Relaxed surfaces of Ca2Pd2Sn (C2/c)

Miller indices refer to the conventional cell with roughly a = 10.2 Å, b = 5.7 Å, c = 8.3 Å, beta = 104.8°. A slab's termination, or an adsorbate's site, needn't be the most stable one. Unless it was free, the lattice is the bulk crystal's, which may come from another functional.

A (110) slab (12 Ca, 12 Pd and 6 Sn atoms), relaxed in r2SCAN:
30
Lattice="5.7525 0 0 -1.6765 8.0861 0 0 0 29.7135" pbc="T T F"
Ca 3.471 5.806 7.757
Pd 0.56 0.269 8.73
Ca 3.405 1.587 8.891
Sn 0.575 6.384 9.199
Pd 2.063 4.265 9.882
Pd 4.796 4.285 9.93
Sn 0.529 2.17 10.568
Ca 3.427 7.009 10.998
Pd 2.191 0.114 11.27
Ca 3.443 2.83 12.337
Ca 0.616 5.234 12.415
Pd 1.911 7.97 13.56
Ca 0.644 1.041 13.847
Sn 3.512 5.852 14.124
Pd -0.719 3.738 14.84
Pd 1.984 3.765 14.874
Sn 3.505 1.651 15.589
Ca 0.621 6.462 15.866
Pd 3.429 7.62 16.153
Ca 0.649 2.27 17.298
Ca 3.574 4.673 17.376
Pd -0.927 7.389 18.443
Ca 3.59 0.494 18.716
Sn 0.736 5.333 19.146
Pd 2.222 3.219 19.783
Pd 4.954 3.238 19.832
Sn 0.69 1.119 20.515
Ca 3.612 5.916 20.823
Pd 0.705 7.234 20.983
Ca 3.546 1.697 21.956

A (11-1) slab (12 Ca, 12 Pd and 6 Sn atoms), relaxed in r2SCAN:
30
Lattice="5.7525 0 0 1.2649 8.9665 0 0 0 27.4396" pbc="T T F"
Sn 3.406 5.69 7.552
Ca 3.411 2.37 7.804
Pd 3.519 8.214 8.394
Ca 6.325 7.135 8.463
Pd 1.919 4.373 9.327
Pd 4.994 4.366 9.27
Ca 0.667 1.52 9.962
Pd 3.641 0.562 10.248
Ca 3.542 6.615 10.836
Sn 3.5 3.115 11.091
Sn 6.453 8.019 11.899
Ca 6.378 4.551 12.144
Pd 5.121 1.652 12.696
Ca 2.313 0.511 13.075
Pd 2.209 6.659 13.725
Pd 4.939 6.708 13.715
Ca 3.57 3.889 14.364
Pd 0.761 2.748 14.744
Ca 6.523 8.816 15.296
Sn 6.448 5.347 15.541
Sn 2.383 1.285 16.348
Ca 3.606 6.751 16.604
Pd 2.242 3.838 17.192
Ca 5.215 2.88 17.477
Pd 3.964 0.026 18.113
Pd 0.889 0.034 18.17
Pd 3.629 5.153 19.046
Ca 6.576 6.232 18.976
Ca 2.472 2.03 19.635
Sn 3.742 7.676 19.888

A (010) slab (16 Ca, 16 Pd and 8 Sn atoms), relaxed in r2SCAN:
40
Lattice="8.2581 0 0 2.3357 9.7246 0 0 0 24.8627" pbc="T T F"
Sn 2.065 0 7.561
Ca 2.139 3.343 7.656
Ca 4.326 6.381 7.656
Pd 4.274 1.354 7.84
Pd 2.191 8.371 7.84
Sn 7.361 4.862 8.632
Ca 7.338 1.434 8.669
Ca 7.385 8.291 8.669
Pd 5 3.699 8.816
Pd 1.465 6.025 8.816
Pd 9.086 3.54 10.311
Pd 5.637 6.185 10.311
Ca 3.239 1.436 10.454
Sn 3.232 4.862 10.472
Ca 3.225 8.289 10.454
Sn 6.194 0 11.561
Ca 6.184 3.407 11.572
Ca 8.539 6.317 11.572
Pd 0.311 1.268 11.65
Pd 6.154 8.457 11.65
Pd 4.44 1.268 13.212
Pd 10.283 8.457 13.212
Sn 2.065 0 13.302
Ca 2.055 3.407 13.291
Ca 4.41 6.317 13.291
Ca 7.368 1.436 14.409
Sn 7.361 4.862 14.391
Ca 7.354 8.289 14.409
Pd 4.957 3.54 14.551
Pd 1.508 6.185 14.551
Pd 9.129 3.699 16.046
Pd 5.594 6.025 16.046
Ca 3.209 1.434 16.194
Sn 3.232 4.862 16.231
Ca 3.255 8.291 16.194
Pd 8.403 1.354 17.023
Pd 6.32 8.371 17.023
Ca 6.268 3.343 17.207
Ca 8.455 6.381 17.207
Sn 6.194 0 17.301
